Relaxed structures: Fm-3m KBr(110) on Pnma Ca3AsN(100)

2 cells of KBr(110) on 1 of Ca3AsN(100), with [001] along [001]; the film is strained by +2.6% and +2.4% in the plane and −1.7% along its normal. The learned potential PET-MAD placed the film on the substrate, for up to three pairs of terminations. DFT then relaxed up to 6 Å on each side of the interface, with the rest of the substrate held and the rest of the film rigid, and the same atoms of each slab alone.

The interface (14 As, 16 Br, 42 Ca, 16 K and 14 N atoms), relaxed in r2SCAN+rVV10:
102
Lattice="6.6993 0 0 0 9.4959 0 0 0 53.76" pbc="T T F"
Ca 1.332 4.791 6.843
Ca 1.332 9.459 6.841
Ca 3.407 2.374 8.035
N 3.221 4.778 7.998
Ca 3.675 7.122 7.954
N 3.221 9.465 7.997
As 0.198 2.375 8.138
As 0.127 7.126 8.213
Ca 5.29 0.105 9.348
Ca 5.29 4.642 9.349
Ca 1.936 4.881 9.959
Ca 1.935 9.361 9.957
Ca 0.187 2.374 11.324
As 3.398 2.375 11.255
N 6.686 4.754 11.334
Ca 6.471 7.122 11.325
N 6.686 9.49 11.334
As 3.365 7.123 11.449
Ca 4.825 0.17 12.783
Ca 4.825 4.578 12.783
Ca 1.475 4.918 13.182
Ca 1.475 9.326 13.182
As 6.693 2.374 14.569
Ca 3.583 7.122 14.626
N 3.35 0 14.655
Ca 3.116 2.374 14.684
N 3.35 4.748 14.655
As 0.006 7.122 14.741
Ca 5.224 0.17 16.128
Ca 5.224 4.578 16.128
Ca 1.874 4.918 16.527
Ca 1.874 9.326 16.527
As 3.356 2.374 17.915
N 0 0 18
Ca 0.234 2.374 18.03
N 0 4.748 18
Ca 6.466 7.122 17.971
As 3.343 7.122 18.086
Ca 4.825 0.17 19.473
Ca 4.825 4.578 19.473
Ca 1.475 4.918 19.872
Ca 1.475 9.326 19.872
N 3.35 0 21.345
As 6.693 2.374 21.26
N 3.35 4.748 21.345
Ca 3.583 7.122 21.316
Ca 3.116 2.374 21.375
As 0.006 7.122 21.431
Ca 5.224 0.17 22.818
Ca 5.224 4.578 22.818
Ca 1.874 4.918 23.217
Ca 1.874 9.326 23.217
As 3.337 2.375 24.569
N 6.697 0.01 24.692
Ca 0.211 2.375 24.685
N 6.697 4.74 24.692
As 3.338 7.123 24.693
Ca 6.54 7.123 24.663
Ca 4.738 0.099 26.024
Ca 4.738 4.651 26.024
Ca 1.299 4.832 26.721
Ca 1.299 9.415 26.721
Ca 3.115 2.376 27.833
Ca 3.32 7.124 27.789
N 3.382 0.016 27.948
As 6.535 2.376 27.86
N 3.382 4.736 27.948
As 6.479 7.124 27.891
Ca 5.125 0.029 29.262
Ca 5.125 4.725 29.262
K 1.138 7.133 30.92
K 1.095 2.384 30.984
Br 4.349 2.38 31.242
Br 4.374 7.129 31.253
Br 0.855 0.007 33.292
Br 0.855 4.761 33.292
K 4.197 0.004 33.436
K 4.198 4.761 33.435
K 0.822 2.383 35.627
Br 4.172 2.383 35.627
K 0.822 7.131 35.627
Br 4.172 7.131 35.627
Br 0.822 0.009 37.901
K 4.172 0.009 37.901
Br 0.822 4.757 37.901
K 4.172 4.757 37.901
K 0.822 2.383 40.175
Br 4.172 2.383 40.175
K 0.822 7.131 40.175
Br 4.172 7.131 40.175
Br 0.822 0.009 42.45
K 4.172 0.009 42.45
Br 0.822 4.757 42.45
K 4.172 4.757 42.45
Br 4.174 2.384 44.741
Br 4.174 7.132 44.741
K 0.829 2.386 44.778
K 0.829 7.134 44.778
K 4.173 0.006 46.89
K 4.173 4.754 46.89
Br 0.824 0.017 46.955
Br 0.824 4.764 46.955

The strained slab of Fm-3m KBr(110) alone (16 Br and 16 K atoms), relaxed in r2SCAN+rVV10:
32
Lattice="6.6993 0 0 0 9.4959 0 0 0 30.24" pbc="T T F"
Br 4.159 2.394 7.205
Br 4.159 7.142 7.205
K 0.807 2.388 7.268
K 0.807 7.136 7.268
Br 0.807 0.017 9.417
K 4.158 0.017 9.379
Br 0.807 4.765 9.417
K 4.158 4.765 9.379
K 0.807 2.39 11.708
Br 4.157 2.39 11.708
K 0.807 7.138 11.708
Br 4.157 7.138 11.708
Br 0.807 0.016 13.982
K 4.157 0.016 13.982
Br 0.807 4.764 13.982
K 4.157 4.764 13.982
K 0.807 2.39 16.256
Br 4.157 2.39 16.256
K 0.807 7.138 16.256
Br 4.157 7.138 16.256
Br 0.807 0.016 18.53
K 4.157 0.016 18.53
Br 0.807 4.764 18.53
K 4.157 4.764 18.53
Br 4.16 2.391 20.822
Br 4.16 7.139 20.822
K 0.814 2.393 20.859
K 0.814 7.141 20.859
Br 0.81 0.023 23.036
K 4.158 0.013 22.971
Br 0.81 4.771 23.036
K 4.158 4.761 22.971

The interface (14 As, 16 Br, 42 Ca, 16 K and 14 N atoms), relaxed in r2SCAN+rVV10:
102
Lattice="6.6993 0 0 0 9.4959 0 0 0 53.76" pbc="T T F"
Ca 5.583 0.003 6.521
Ca 1.184 4.774 6.607
Ca 3.209 2.331 7.7
N 3.094 4.74 7.735
Ca 3.469 7.116 7.734
N 3.674 9.48 7.665
As 0.074 2.322 7.928
As 0.004 7.115 7.954
Ca 5.177 4.609 9.122
Ca 1.653 9.379 9.327
Ca 4.991 0.146 9.531
Ca 1.873 4.861 9.713
As 3.349 2.382 11.023
Ca 0.226 2.372 11.108
N 6.664 4.745 11.111
Ca 6.502 7.112 11.068
As 3.325 7.176 11.143
N 0.008 9.489 11.126
Ca 4.825 0.17 12.556
Ca 4.825 4.578 12.556
Ca 1.475 4.918 12.954
Ca 1.475 9.326 12.954
As 6.693 2.374 14.342
N 3.35 0 14.428
N 3.35 4.748 14.428
Ca 3.583 7.122 14.398
Ca 3.116 2.374 14.457
As 0.006 7.122 14.513
Ca 5.224 0.17 15.901
Ca 5.224 4.578 15.901
Ca 1.874 4.918 16.3
Ca 1.874 9.326 16.3
As 3.356 2.374 17.687
Ca 6.466 7.122 17.744
N 0 0 17.773
Ca 0.234 2.374 17.802
N 0 4.748 17.773
As 3.343 7.122 17.859
Ca 4.825 0.17 19.246
Ca 4.825 4.578 19.246
Ca 1.475 4.918 19.645
Ca 1.475 9.326 19.645
As 6.693 2.374 21.032
N 3.35 0 21.118
Ca 3.116 2.374 21.147
N 3.35 4.748 21.118
Ca 3.583 7.122 21.089
As 0.006 7.122 21.204
Ca 5.224 0.17 22.591
Ca 5.224 4.578 22.591
Ca 1.874 4.918 22.99
Ca 1.874 9.326 22.99
N 0.002 0.009 24.433
As 3.363 2.331 24.442
N 0.02 4.75 24.44
Ca 6.49 7.124 24.434
Ca 0.19 2.388 24.469
As 3.335 7.127 24.559
Ca 4.848 4.656 25.893
Ca 1.7 9.38 26.066
Ca 5.061 0.107 26.164
Ca 1.514 4.876 26.395
As 6.675 2.386 27.516
As 6.593 7.16 27.534
Ca 3.222 2.376 27.788
Ca 3.469 7.17 27.815
N 3.573 4.757 27.947
N 2.984 0.015 28.041
Ca 5.638 4.728 28.939
Ca 0.898 9.493 29.002
K 2.641 4.843 31.139
K 3.87 0.104 31.161
Br 6.099 4.858 31.715
Br 0.4 0.121 31.76
Br 3.251 2.493 33.53
Br 3.25 7.227 33.524
K 6.598 2.499 33.76
K 6.599 7.228 33.753
K 3.25 0.116 35.916
Br 6.6 0.116 35.916
K 3.25 4.864 35.916
Br 6.6 4.864 35.916
Br 3.25 2.49 38.19
K 6.6 2.49 38.19
Br 3.25 7.238 38.19
K 6.6 7.238 38.19
K 3.25 0.116 40.464
Br 6.6 0.116 40.464
K 3.25 4.864 40.464
Br 6.6 4.864 40.464
Br 3.25 2.49 42.738
K 6.6 2.49 42.738
Br 3.25 7.238 42.738
K 6.6 7.238 42.738
Br 6.602 0.117 45.03
Br 6.602 4.865 45.03
K 3.257 0.119 45.067
K 3.257 4.867 45.067
Br 3.252 2.497 47.244
K 6.601 2.487 47.179
Br 3.252 7.245 47.244
K 6.601 7.235 47.179
